Relaxed point defects in Ca8Ta16O31 (Cm)

Each is one defect in a periodic cell, named by the atoms that it adds and removes. Nearby atoms may have rearranged, and its site needn't be the most stable one. Unless it was free, the lattice is the bulk crystal's, which may come from another functional.

One interstitial Ta atom (Ca16O62Ta33, charge +1), loosely relaxed in r2SCAN:
111
Lattice="10.0637 0 0.0005 0 11.6274 0 0.0006 0 11.9421" pbc="T T T"
Ca 0.962 5.805 0.019
Ca 5.97 5.812 0.03
Ca 1.014 11.611 0.056
Ca 5.99 11.617 0.061
O 0.026 4.349 1.617
O 5.045 4.339 1.621
O 2.544 5.844 1.641
O 7.574 5.844 1.634
O 0.037 7.333 1.628
O 5.049 7.325 1.619
O 7.581 0.026 1.683
O 0.053 1.482 1.677
O 5.036 1.485 1.668
O 2.567 2.901 1.725
O 7.607 2.921 1.689
O 2.565 8.785 1.725
O 7.609 8.76 1.701
O 0.05 10.193 1.685
O 5.036 10.184 1.669
O 2.541 0.032 1.768
Ta 4.216 5.836 2.914
Ta 9.243 5.852 2.909
Ta 4.224 0.026 3.019
Ta 9.255 0.03 2.976
Ta 6.752 1.486 2.98
Ta 4.217 2.935 3.036
Ta 9.249 2.935 3.014
Ta 1.718 4.392 2.959
Ta 6.749 4.387 2.954
Ta 1.721 7.297 2.972
Ta 6.749 7.292 2.954
Ta 4.22 8.738 3.027
Ta 9.255 8.751 3.03
Ta 6.756 10.191 2.982
Ta 1.719 1.49 3.065
Ta 1.723 10.2 3.065
O 2.56 5.837 4.236
O 7.587 5.843 4.243
O 7.576 0.028 4.275
O 5.104 1.487 4.345
O 2.534 2.985 4.325
O 7.584 2.951 4.282
O 5.063 4.423 4.306
O 10.051 4.474 4.283
O 5.056 7.24 4.301
O 0.019 7.258 4.317
O 2.552 8.713 4.314
O 7.58 8.731 4.293
O 5.108 10.167 4.331
O 0.004 1.477 4.373
O 0.013 10.217 4.37
O 2.595 0.057 4.549
Ca 6.038 3.014 5.928
Ca 0.833 3.183 5.858
Ca 6.025 8.584 5.934
Ca 0.974 8.708 5.939
Ca 4.035 5.808 5.986
Ca 9.017 5.892 6.007
Ca 4.688 11.575 6.036
Ca 8.996 11.561 6.019
Ta 1.997 0.69 6.713
O 0.021 1.443 7.506
O 2.395 2.793 7.517
O 5.119 1.5 7.641
O 4.996 4.307 7.598
O 9.969 4.323 7.593
O 2.459 5.752 7.603
O 4.992 7.232 7.606
O 9.994 7.26 7.612
O 2.436 8.609 7.649
O 5.086 10.055 7.614
O 9.941 10.055 7.634
O 7.513 2.863 7.681
O 7.483 8.657 7.698
O 7.486 11.577 7.659
Ta 3.282 10.154 8.816
Ta 3.371 1.409 8.884
Ta 0.795 2.862 8.95
Ta 3.297 4.312 8.909
Ta 0.784 5.767 8.887
Ta 5.842 5.769 8.901
Ta 3.286 7.212 8.938
Ta 0.765 11.529 8.909
Ta 5.849 11.576 8.948
Ta 8.343 1.402 8.962
Ta 5.87 2.886 9.007
Ta 8.325 4.332 8.951
Ta 8.314 7.207 8.971
Ta 0.792 8.66 8.99
Ta 5.826 8.66 9.005
Ta 8.315 10.106 8.99
O 2.449 2.852 10.21
O 2.442 5.742 10.199
O 2.469 8.687 10.222
O 2.46 11.592 10.16
O 5.046 1.382 10.312
O 10.06 1.424 10.287
O 7.531 2.867 10.279
O 4.98 4.346 10.28
O 10.038 4.34 10.264
O 7.475 5.757 10.256
O 4.971 7.193 10.289
O 10.022 7.171 10.296
O 7.48 8.653 10.303
O 10.025 10.088 10.331
O 4.97 10.167 10.27
O 7.502 11.587 10.262
Ca 4.032 2.877 11.877
Ca 9.118 2.883 11.889
Ca 4.027 8.733 11.87
Ca 9.09 8.685 11.899

One interstitial Ta atom (Ca16O62Ta33, charge +3), loosely relaxed in r2SCAN:
111
Lattice="10.0637 0 0.0005 0 11.6274 0 0.0006 0 11.9421" pbc="T T T"
Ca 1.017 0.002 0.019
Ca 0.997 5.825 0.05
Ca 6.021 11.613 0.049
Ca 6.016 5.832 0.054
O 0.068 1.46 1.649
O 0.055 10.149 1.641
O 5.077 1.461 1.663
O 2.602 2.887 1.723
O 7.633 2.899 1.714
O 0.06 4.33 1.65
O 5.082 4.332 1.655
O 2.556 5.831 1.7
O 7.597 5.812 1.678
O 0.06 7.294 1.651
O 5.063 7.299 1.658
O 7.615 8.715 1.701
O 5.057 10.143 1.657
O 2.571 11.608 1.699
O 7.602 11.615 1.675
O 2.58 8.698 1.753
Ta 9.271 5.805 2.942
Ta 9.277 11.626 2.946
Ta 1.747 1.443 3.004
Ta 6.781 1.452 2.984
Ta 4.25 2.901 3.034
Ta 9.284 2.9 3.026
Ta 1.752 4.348 2.987
Ta 6.78 4.353 2.99
Ta 4.236 5.807 2.951
Ta 1.72 7.249 3.049
Ta 6.767 7.253 2.987
Ta 4.245 8.713 3.045
Ta 9.274 8.708 2.998
Ta 1.726 10.167 2.986
Ta 6.769 10.171 2.98
Ta 4.244 11.62 2.974
O 0.067 1.436 4.328
O 5.105 1.436 4.33
O 2.583 2.896 4.303
O 7.616 2.893 4.315
O 0.067 4.361 4.327
O 5.082 4.387 4.328
O 2.584 5.792 4.276
O 7.626 5.809 4.277
O 5.069 7.228 4.329
O 10.044 7.226 4.327
O 7.601 8.718 4.332
O 5.091 10.201 4.33
O 7.618 11.613 4.258
O 0.084 10.2 4.409
O 2.533 11.546 4.39
O 2.549 8.781 4.467
Ca 1.075 2.9 5.946
Ca 6.022 2.972 5.938
Ca 5.864 8.696 5.909
Ca 4.264 0.082 6.029
Ca 8.996 0.325 5.996
Ca 9.122 5.568 6.01
Ca 4.054 5.785 6.011
Ca 9.197 8.639 6.009
Ta 1.846 9.838 6.035
O 0.055 10.243 7.417
O 2.504 8.662 7.454
O 7.525 0.032 7.645
O 5.034 1.534 7.646
O 10.059 1.528 7.63
O 10.061 4.296 7.648
O 5.028 4.352 7.639
O 2.501 5.789 7.647
O 9.987 7.223 7.58
O 5.023 7.281 7.602
O 7.518 8.727 7.607
O 5.072 10.16 7.593
O 2.511 2.916 7.71
O 7.53 2.923 7.701
Ta 0.859 0.02 8.848
Ta 5.866 0.009 8.913
Ta 0.818 5.814 8.9
Ta 5.876 5.824 8.912
Ta 8.351 7.239 8.944
Ta 3.329 7.263 8.908
Ta 0.823 8.723 8.882
Ta 3.336 10.199 8.862
Ta 8.367 10.197 8.917
Ta 3.349 1.484 8.964
Ta 8.369 1.47 8.982
Ta 0.84 2.909 9.022
Ta 5.875 2.935 9.022
Ta 3.333 4.379 8.983
Ta 8.361 4.369 8.99
Ta 5.871 8.727 8.968
O 2.47 5.861 10.217
O 0.006 7.271 10.242
O 7.556 8.74 10.225
O 2.49 8.75 10.163
O 0.029 10.181 10.211
O 2.488 11.597 10.186
O 7.529 11.61 10.222
O 0.013 1.416 10.293
O 5.026 1.418 10.304
O 2.512 2.901 10.296
O 7.535 2.909 10.301
O 5.033 4.412 10.313
O 10.063 4.407 10.311
O 7.512 5.836 10.258
O 5.014 7.275 10.265
O 5.022 10.201 10.257
Ca 4.109 2.91 11.917
Ca 9.136 2.908 11.912
Ca 4.029 8.733 11.88
Ca 9.124 8.732 11.869

One interstitial Ta atom (Ca16O62Ta33, charge +5), loosely relaxed in r2SCAN:
111
Lattice="10.0637 0 0.0005 0 11.6274 0 0.0006 0 11.9421" pbc="T T T"
Ca 1.171 0.206 0.039
Ca 1.172 5.731 0.027
Ca 5.756 5.715 0.047
Ca 8.494 7.15 0.034
Ca 5.656 0.101 0.054
O 7.646 8.825 1.441
O 10.018 10.229 1.393
O 7.601 11.547 1.421
O 0.06 1.524 1.631
O 0.058 4.346 1.645
O 7.557 5.804 1.599
O 0.088 7.233 1.591
O 5.06 7.297 1.632
O 5.037 10.153 1.629
O 2.609 0.025 1.684
O 5.037 1.525 1.668
O 2.586 2.918 1.736
O 7.612 2.922 1.696
O 5.047 4.319 1.674
O 2.602 5.808 1.693
O 2.591 8.727 1.698
Ta 9.271 0.021 2.87
Ta 6.764 1.473 2.938
Ta 9.283 5.815 2.931
Ta 6.756 7.278 2.929
Ta 9.284 8.734 2.893
Ta 1.742 10.187 2.932
Ta 6.758 10.179 2.908
Ta 4.238 0.011 2.966
Ta 1.738 1.469 3.001
Ta 9.272 2.921 3.017
Ta 1.74 4.37 3.011
Ta 6.768 4.359 2.98
Ta 4.24 5.823 2.968
Ta 1.739 7.272 2.967
Ta 4.227 8.728 3.017
Ta 4.23 2.918 3.062
O 7.619 5.854 4.225
O 7.617 8.745 4.188
O 0.017 10.198 4.223
O 7.622 11.615 4.173
O 0.023 1.415 4.296
O 5.105 1.418 4.327
O 2.557 2.911 4.323
O 7.598 2.891 4.276
O 0.031 4.402 4.326
O 5.096 4.4 4.337
O 2.582 5.843 4.269
O 0.022 7.292 4.261
O 5.105 7.273 4.304
O 2.532 8.745 4.263
O 5.102 10.199 4.3
O 2.566 11.611 4.266
Ca 0.955 2.897 5.92
Ca 6.029 2.917 5.929
Ca 6.071 8.724 5.909
Ca 0.967 8.764 5.909
Ca 9.064 0.01 5.983
Ca 4.084 5.831 6.008
Ca 9.102 5.835 5.997
Ca 4.078 11.623 6.015
O 5.015 1.486 7.63
O 10.015 1.451 7.641
O 10.001 4.329 7.614
O 5.03 4.357 7.622
O 2.489 5.834 7.623
O 5.036 7.308 7.637
O 10.018 7.338 7.614
O 5.026 10.146 7.631
O 7.53 0.003 7.708
O 2.46 2.9 7.669
O 7.506 2.91 7.722
O 7.504 8.733 7.733
O 2.457 8.756 7.695
O 10.04 10.175 7.664
Ta 0.84 0.017 8.923
Ta 5.826 0.004 8.934
Ta 3.306 1.464 8.924
Ta 3.307 4.363 8.919
Ta 0.805 5.821 8.873
Ta 5.858 5.826 8.911
Ta 3.311 7.276 8.932
Ta 8.348 7.262 8.945
Ta 3.311 10.189 8.944
Ta 8.342 1.47 9.009
Ta 0.806 2.907 8.981
Ta 5.848 2.924 9
Ta 8.338 4.37 8.968
Ta 0.822 8.729 9.032
Ta 5.843 8.721 9.027
Ta 8.352 10.183 8.984
O 2.503 0.018 10.221
O 2.473 2.917 10.244
O 2.48 5.821 10.173
O 2.491 8.721 10.248
O 4.972 1.446 10.277
O 10.056 1.444 10.303
O 7.514 2.926 10.285
O 4.982 4.39 10.274
O 10.042 4.412 10.275
O 7.495 5.852 10.304
O 5.001 7.246 10.292
O 10.04 7.195 10.262
O 4.99 10.215 10.3
O 7.537 11.535 10.444
O 7.632 8.797 10.458
O 9.971 10.253 10.453
Ca 4.022 2.935 11.903
Ca 9.107 2.947 11.902
Ca 4.035 8.717 11.892
Ta 8.457 10.207 11.9

One interstitial Ta atom (Ca16O62Ta33, charge -1), loosely relaxed in r2SCAN:
111
Lattice="10.0637 0 0.0005 0 11.6274 0 0.0006 0 11.9421" pbc="T T T"
Ca 6.032 5.738 0.047
Ca 0.992 5.851 0.046
Ca 0.807 0.036 0.121
Ca 6.054 0.019 0.07
Ca 4.172 8.486 0.092
O 5.087 1.491 1.627
O 5.077 4.334 1.648
O 0.029 1.505 1.671
O 2.584 2.914 1.706
O 7.631 2.917 1.712
O 0.052 4.343 1.654
O 2.574 5.826 1.685
O 7.603 5.812 1.687
O 0.053 7.293 1.663
O 5.114 7.252 1.704
O 7.625 8.71 1.725
O 0.038 10.133 1.672
O 5.089 10.12 1.674
O 2.544 11.624 1.671
O 7.624 11.624 1.68
O 2.611 8.71 1.758
Ta 4.244 11.626 2.922
Ta 9.274 0.002 2.971
Ta 1.748 1.454 2.992
Ta 6.785 1.46 2.981
Ta 4.244 2.913 3.014
Ta 9.277 2.913 3.044
Ta 1.744 4.359 2.997
Ta 6.776 4.359 3
Ta 4.244 5.803 2.976
Ta 9.28 5.81 2.966
Ta 1.746 7.268 3.016
Ta 6.787 7.257 3.019
Ta 9.278 8.717 3.04
Ta 1.75 10.176 3.007
Ta 6.78 10.171 2.999
Ta 4.247 8.719 3.078
O 2.621 0.017 4.255
O 7.619 0.007 4.281
O 0.049 1.427 4.343
O 5.112 1.468 4.288
O 2.578 2.902 4.306
O 7.601 2.907 4.314
O 5.075 4.383 4.34
O 2.586 5.802 4.284
O 7.628 5.803 4.301
O 0.04 7.225 4.347
O 2.554 8.722 4.335
O 7.622 8.721 4.321
O 0.038 10.215 4.335
O 5.098 10.212 4.323
O 0.056 4.382 4.352
O 5.087 7.223 4.365
Ca 4.255 0.164 5.914
Ca 0.991 2.854 5.942
Ca 6.029 2.986 5.945
Ca 0.855 8.742 5.922
Ca 6.063 8.674 5.937
Ca 9.112 5.787 6.044
Ca 9.111 0.002 6.05
Ca 4.022 5.854 6.052
O 5.246 10.186 7.398
O 2.309 8.407 7.512
O 5.042 1.54 7.591
O 9.992 1.488 7.626
O 9.992 4.31 7.605
O 4.984 4.358 7.615
O 4.973 7.304 7.629
O 9.962 7.275 7.628
O 9.976 10.137 7.645
O 7.524 0.006 7.666
O 2.438 2.932 7.669
O 7.48 2.913 7.687
O 2.445 5.779 7.658
O 7.504 8.71 7.708
Ta 3.208 10.205 7.926
Ta 0.81 0.029 8.924
Ta 3.264 1.454 8.91
Ta 0.761 5.792 8.917
Ta 5.82 5.825 8.915
Ta 5.819 11.592 8.908
Ta 8.316 1.456 8.974
Ta 0.776 2.91 8.998
Ta 5.819 2.909 8.997
Ta 3.281 4.361 8.955
Ta 8.308 4.36 8.964
Ta 3.256 7.256 8.997
Ta 8.309 7.254 8.967
Ta 0.805 8.679 9.021
Ta 5.815 8.745 9.008
Ta 8.339 10.172 8.987
O 7.49 0.008 10.243
O 2.427 5.764 10.24
Ta 3.213 10.262 10.177
O 4.968 1.398 10.281
O 9.975 1.462 10.316
O 7.47 2.91 10.302
O 2.453 2.954 10.252
O 4.985 4.375 10.306
O 10.004 4.396 10.315
O 7.468 5.805 10.253
O 5.013 7.203 10.319
O 9.977 7.193 10.313
O 7.511 8.699 10.287
O 10.035 10.196 10.34
O 2.304 0.382 10.496
O 5.249 10.145 10.545
O 2.319 8.432 10.56
Ca 4.018 2.852 11.866
Ca 9.093 2.951 11.893
Ca 9.107 8.694 11.898

One interstitial Ta atom (Ca16O62Ta33, charge -3), loosely relaxed in r2SCAN:
111
Lattice="10.0637 0 0.0005 0 11.6274 0 0.0006 0 11.9421" pbc="T T T"
Ca 5.99 0.001 0.031
Ca 0.94 5.79 0.037
Ca 5.959 5.799 0.048
O 0.024 1.453 1.623
O 0.012 4.32 1.645
O 5.047 4.32 1.638
O 0.009 7.273 1.639
O 5.044 7.279 1.638
O 0.022 10.142 1.622
O 5.046 1.451 1.657
O 2.562 2.887 1.694
O 7.601 2.897 1.7
O 2.529 5.799 1.664
O 7.568 5.797 1.67
O 2.559 8.701 1.689
O 7.595 8.697 1.697
O 5.043 10.134 1.651
O 2.549 11.607 1.656
O 7.566 11.607 1.674
Ta 4.204 5.795 2.937
Ta 9.242 11.61 2.934
Ta 1.711 1.438 2.968
Ta 6.747 1.446 2.977
Ta 4.212 2.894 3.006
Ta 9.245 2.887 3.021
Ta 1.707 4.34 2.976
Ta 6.742 4.345 2.979
Ta 9.239 5.793 2.952
Ta 1.703 7.249 2.975
Ta 6.741 7.245 2.982
Ta 4.206 8.697 3.017
Ta 9.241 8.702 3.016
Ta 6.743 10.145 2.978
Ta 1.706 10.152 2.965
Ta 4.216 11.609 2.971
O 0.008 1.405 4.29
O 5.085 1.471 4.305
O 2.54 2.905 4.264
O 7.569 2.897 4.301
O 0.021 4.362 4.322
O 5.036 4.385 4.317
O 2.551 5.798 4.258
O 7.59 5.795 4.287
O 0.013 7.219 4.328
O 5.036 7.207 4.323
O 2.522 8.692 4.283
O 7.565 8.696 4.3
O 5.083 10.126 4.317
O 0.009 10.18 4.301
O 2.546 11.604 4.265
O 7.573 11.608 4.292
Ca 0.924 8.703 5.941
Ca 5.376 0.012 6.027
Ca 1.036 2.769 5.981
Ca 6.036 3.117 5.998
Ca 6.011 8.522 5.983
Ca 9.16 0.013 6.063
Ca 3.965 5.793 6.067
Ca 9.118 5.767 6.057
Ta 2.404 11.527 6.46
O 7.449 0.016 7.631
O 5.192 1.593 7.596
O 9.847 1.59 7.617
O 9.98 4.361 7.644
O 4.97 7.262 7.638
O 9.981 7.293 7.607
O 2.426 8.583 7.634
O 5.159 10.052 7.625
O 9.874 10.066 7.591
O 7.477 2.96 7.721
O 2.409 3.152 7.658
O 4.961 4.372 7.658
O 2.442 5.833 7.681
O 7.479 8.7 7.701
Ta 3.187 1.323 8.376
Ta 0.768 0.043 8.771
Ta 3.309 10.192 8.783
Ta 0.76 5.836 8.943
Ta 5.818 0.03 8.981
Ta 8.299 1.482 8.995
Ta 0.786 2.947 9.02
Ta 3.269 4.385 9.034
Ta 8.306 4.391 8.999
Ta 5.822 5.82 8.951
Ta 3.274 7.273 8.984
Ta 8.31 7.265 8.986
Ta 0.778 8.733 8.975
Ta 5.838 8.705 9.035
Ta 8.304 10.182 8.979
Ta 5.817 2.938 9.063
O 2.451 0.047 9.985
O 7.511 -0.001 10.287
O 10.026 1.461 10.308
O 7.499 2.945 10.346
O 7.469 5.837 10.303
O 2.412 5.877 10.287
O 4.981 7.247 10.347
O 10.009 7.256 10.333
O 7.492 8.724 10.333
O 2.423 8.756 10.251
O 4.993 10.219 10.319
O 10.033 10.188 10.293
O 5.155 1.443 10.421
O 2.33 3.087 10.381
O 4.979 4.419 10.366
O 9.974 4.442 10.351
Ca 1.025 0.016 11.845
Ca 3.996 2.817 11.787
Ca 4.023 8.76 11.833
Ca 9.116 2.904 11.878
Ca 9.11 8.737 11.873

One interstitial Ta atom (Ca16O62Ta33, charge +2, atomic moments summing to 0.7 μB), loosely relaxed in r2SCAN:
111
Lattice="10.0637 0 0.0005 0 11.6274 0 0.0006 0 11.9421" pbc="T T T"
Ca 1.004 0.001 0.017
Ca 6.025 11.618 0.043
Ca 0.999 5.825 0.053
Ca 6.016 5.831 0.055
O 0.065 1.472 1.637
O 5.092 1.477 1.646
O 0.06 4.339 1.647
O 0.061 7.295 1.649
O 5.073 10.145 1.641
O 0.052 10.151 1.63
O 2.607 2.906 1.707
O 7.636 2.911 1.711
O 5.086 4.342 1.651
O 2.56 5.838 1.697
O 7.599 5.819 1.678
O 5.07 7.301 1.656
O 2.583 8.7 1.735
O 7.617 8.719 1.701
O 2.578 11.62 1.666
O 7.609 11.623 1.668
Ta 4.252 0 2.947
Ta 9.284 0.005 2.939
Ta 9.273 5.811 2.945
Ta 1.754 1.452 2.979
Ta 6.786 1.457 2.982
Ta 4.254 2.909 3.025
Ta 9.289 2.906 3.022
Ta 1.755 4.356 2.986
Ta 6.781 4.36 2.992
Ta 4.239 5.815 2.952
Ta 1.724 7.261 3.045
Ta 6.769 7.261 2.992
Ta 4.246 8.725 3.034
Ta 9.279 8.714 2.998
Ta 1.738 10.175 2.961
Ta 6.775 10.18 2.98
O 0.071 1.439 4.314
O 5.103 1.441 4.321
O 2.589 2.898 4.296
O 7.62 2.902 4.315
O 0.072 4.363 4.33
O 5.084 4.391 4.331
O 2.589 5.8 4.278
O 7.631 5.815 4.285
O 5.069 7.237 4.333
O 10.048 7.229 4.327
O 7.6 8.727 4.337
O 5.089 10.214 4.319
O 2.576 11.583 4.3
O 7.631 11.623 4.259
O 2.549 8.806 4.415
O 0.082 10.199 4.397
Ca 1.08 2.865 5.941
Ca 6.022 2.955 5.934
Ca 5.851 8.716 5.913
Ca 4.192 0.084 6.026
Ca 9.063 0.273 5.998
Ca 9.134 5.563 6.014
Ca 4.05 5.794 6.017
Ca 9.191 8.622 6.016
Ta 1.788 9.839 6.053
O 2.508 8.693 7.54
O 0.027 10.208 7.468
O 7.535 0.023 7.638
O 5.03 1.526 7.637
O 10.053 1.521 7.638
O 5.026 4.348 7.633
O 10.061 4.289 7.648
O 9.984 7.215 7.595
O 5.017 7.28 7.607
O 7.512 8.718 7.614
O 5.06 10.154 7.601
O 2.506 2.909 7.706
O 7.529 2.919 7.696
O 2.496 5.789 7.65
Ta 0.855 0.011 8.863
Ta 5.864 0.004 8.907
Ta 0.816 5.807 8.907
Ta 5.874 5.817 8.913
Ta 3.326 7.261 8.924
Ta 0.821 8.712 8.912
Ta 3.333 10.188 8.889
Ta 8.363 10.189 8.928
Ta 3.344 1.47 8.964
Ta 8.366 1.463 8.979
Ta 0.837 2.901 9.023
Ta 5.872 2.929 9.015
Ta 3.331 4.37 8.981
Ta 8.358 4.362 8.988
Ta 8.347 7.233 8.954
Ta 5.866 8.722 8.975
O 2.47 5.844 10.224
O 2.483 8.733 10.197
O 7.547 8.731 10.239
O 0.021 10.178 10.235
O 2.484 11.602 10.201
O 7.523 11.611 10.224
O 0.008 1.414 10.3
O 5.028 1.416 10.3
O 2.51 2.898 10.297
O 7.53 2.903 10.301
O 5.032 4.405 10.312
O 10.061 4.399 10.315
O 7.508 5.824 10.264
O 5.018 7.264 10.276
O 10.061 7.255 10.26
O 5.027 10.203 10.269
Ca 4.112 2.909 11.907
Ca 9.134 2.91 11.908
Ca 4.044 8.733 11.88
Ca 9.121 8.727 11.875

One interstitial Ta atom (Ca16O62Ta33, charge +4, atomic moments summing to 0.8 μB), loosely relaxed in r2SCAN:
111
Lattice="10.0637 0 0.0005 0 11.6274 0 0.0006 0 11.9421" pbc="T T T"
Ca 5.719 0.068 0.048
Ca 1.171 0.198 0.039
Ca 1.154 5.744 0.029
Ca 5.762 5.719 0.047
Ca 8.47 7.211 0.037
O 10.04 10.218 1.442
O 7.643 8.82 1.504
O 7.604 11.551 1.471
O 0.057 1.519 1.633
O 0.055 4.345 1.642
O 7.559 5.812 1.596
O 0.077 7.237 1.597
O 5.06 7.298 1.634
O 5.044 10.153 1.641
O 2.604 0.021 1.686
O 5.043 1.512 1.663
O 2.584 2.912 1.729
O 7.612 2.921 1.694
O 5.046 4.317 1.667
O 2.597 5.808 1.688
O 2.59 8.726 1.699
Ta 9.269 0.024 2.892
Ta 6.76 1.475 2.949
Ta 9.277 5.814 2.934
Ta 6.754 7.278 2.943
Ta 9.278 8.727 2.924
Ta 1.736 10.182 2.942
Ta 6.755 10.179 2.934
Ta 4.236 0.007 2.968
Ta 1.736 1.467 3.003
Ta 9.27 2.92 3.017
Ta 1.738 4.367 3.006
Ta 6.767 4.362 2.977
Ta 4.238 5.822 2.965
Ta 1.736 7.271 2.968
Ta 4.225 8.727 3.021
Ta 4.229 2.914 3.056
O 7.615 5.845 4.234
O 7.614 8.739 4.217
O 0.02 10.199 4.245
O 7.619 11.625 4.193
O 0.025 1.423 4.305
O 5.097 1.423 4.331
O 2.558 2.911 4.321
O 7.597 2.9 4.278
O 0.032 4.4 4.327
O 5.092 4.396 4.333
O 2.58 5.836 4.268
O 0.025 7.277 4.276
O 5.095 7.264 4.31
O 2.533 8.739 4.27
O 5.093 10.2 4.314
O 2.564 11.613 4.271
Ca 0.96 2.901 5.922
Ca 6.028 2.92 5.928
Ca 6.052 8.718 5.911
Ca 0.968 8.758 5.909
Ca 9.074 0.013 5.983
Ca 4.081 5.826 6.009
Ca 9.098 5.831 5.999
Ca 4.077 11.625 6.016
O 5.013 1.492 7.623
O 10.023 1.459 7.631
O 10.007 4.331 7.613
O 5.029 4.356 7.62
O 2.488 5.831 7.624
O 5.031 7.304 7.63
O 10.024 7.332 7.606
O 5.022 10.142 7.619
O 10.045 10.174 7.64
O 7.524 0.015 7.68
O 2.462 2.905 7.668
O 7.506 2.917 7.714
O 2.456 8.749 7.688
O 7.504 8.728 7.704
Ta 0.833 0.016 8.913
Ta 5.829 0.003 8.922
Ta 3.309 1.462 8.924
Ta 3.311 4.365 8.925
Ta 0.806 5.823 8.876
Ta 5.859 5.828 8.913
Ta 3.314 7.277 8.935
Ta 8.351 7.264 8.931
Ta 3.312 10.185 8.939
Ta 8.346 10.185 8.946
Ta 8.346 1.472 8.993
Ta 0.808 2.908 8.982
Ta 5.849 2.923 8.999
Ta 8.34 4.375 8.967
Ta 0.819 8.729 9.02
Ta 5.849 8.725 9.015
O 2.496 0.015 10.217
O 2.478 5.821 10.183
O 4.979 1.438 10.278
O 10.057 1.443 10.3
O 2.474 2.912 10.251
O 7.516 2.924 10.283
O 4.988 4.388 10.281
O 10.044 4.412 10.278
O 7.496 5.862 10.304
O 5.005 7.248 10.293
O 10.033 7.201 10.263
O 2.487 8.724 10.251
O 4.992 10.213 10.289
O 7.602 8.804 10.397
O 9.974 10.255 10.411
O 7.523 11.545 10.38
Ca 4.032 2.918 11.9
Ca 9.106 2.94 11.9
Ca 4.045 8.724 11.891
Ta 8.506 10.24 11.904

One interstitial Ta atom (Ca16O62Ta33, charge -2, atomic moments summing to 1.9 μB), loosely relaxed in r2SCAN:
111
Lattice="10.0637 0 0.0005 0 11.6274 0 0.0006 0 11.9421" pbc="T T T"
Ca 0.92 5.812 0.039
Ca 5.967 5.811 0.041
Ca 5.976 11.625 0.024
O 0.009 1.467 1.629
O 0.004 4.33 1.639
O 5.042 4.328 1.632
O 0.004 7.288 1.64
O 5.041 7.291 1.633
O 0.008 10.151 1.629
O 5.039 1.465 1.652
O 2.557 2.9 1.691
O 7.589 2.909 1.698
O 2.521 5.809 1.657
O 7.564 5.809 1.668
O 2.557 8.718 1.693
O 7.588 8.709 1.699
O 5.038 10.153 1.652
O 2.536 11.622 1.666
O 7.555 11.622 1.673
Ta 4.196 5.809 2.929
Ta 9.235 11.623 2.938
Ta 1.701 1.451 2.97
Ta 6.739 1.461 2.976
Ta 4.203 2.906 3.014
Ta 9.236 2.903 3.02
Ta 1.699 4.353 2.973
Ta 6.736 4.36 2.978
Ta 9.236 5.808 2.951
Ta 1.699 7.264 2.973
Ta 6.736 7.256 2.979
Ta 4.203 8.71 3.015
Ta 9.236 8.714 3.02
Ta 1.701 10.166 2.97
Ta 6.739 10.156 2.977
Ta 4.206 11.622 2.98
O 0.006 1.428 4.294
O 5.082 1.478 4.325
O 2.529 2.915 4.274
O 7.556 2.911 4.3
O 0.016 4.377 4.325
O 5.028 4.403 4.315
O 2.544 5.808 4.252
O 7.585 5.808 4.285
O 0.016 7.24 4.326
O 5.028 7.214 4.316
O 2.528 8.702 4.276
O 7.556 8.706 4.3
O 5.082 10.14 4.326
O 0.005 10.19 4.294
O 2.538 11.623 4.275
O 7.57 11.622 4.314
Ca 5.712 11.625 5.949
Ca 0.994 2.83 5.969
Ca 5.987 3.116 5.971
Ca 3.955 5.812 6.045
Ca 9.129 5.81 6.04
Ca 5.987 8.507 5.971
Ca 0.989 8.786 5.969
Ca 9.266 11.625 6.05
Ta 2.569 11.623 6.491
O 7.455 0 7.59
O 5.083 1.539 7.59
O 9.892 1.579 7.61
O 9.988 4.343 7.619
O 4.963 4.372 7.631
O 4.962 7.256 7.633
O 9.988 7.286 7.62
O 9.893 10.049 7.61
O 5.082 10.09 7.591
O 7.468 2.933 7.689
O 2.439 3.043 7.681
O 2.436 5.815 7.667
O 2.439 8.588 7.682
O 7.467 8.698 7.688
Ta 0.853 0.001 8.711
Ta 5.799 0.002 8.945
Ta 3.274 1.461 8.866
Ta 0.759 5.813 8.935
Ta 5.826 5.814 8.934
Ta 3.274 10.167 8.868
Ta 8.309 1.46 8.967
Ta 0.781 2.918 9.002
Ta 5.822 2.92 9.016
Ta 3.273 4.38 8.997
Ta 8.307 4.372 8.973
Ta 3.272 7.25 8.997
Ta 8.306 7.257 8.971
Ta 0.781 8.712 9.002
Ta 5.822 8.708 9.016
Ta 8.31 10.168 8.968
O 2.426 0.001 10.118
O 7.479 0 10.254
O 5.012 1.422 10.325
O 10.004 1.458 10.3
O 2.418 2.936 10.29
O 7.48 2.916 10.307
O 4.987 4.394 10.337
O 9.99 4.404 10.334
O 2.413 5.814 10.282
O 7.466 5.814 10.28
O 4.987 7.233 10.336
O 9.99 7.223 10.332
O 2.418 8.693 10.291
O 7.479 8.71 10.307
O 5.012 10.205 10.326
O 10.004 10.169 10.301
Ca 4.029 2.87 11.845
Ca 4.03 8.754 11.846
Ca 9.088 2.899 11.871
Ca 9.087 8.724 11.872
Ca 0.952 11.626 11.868
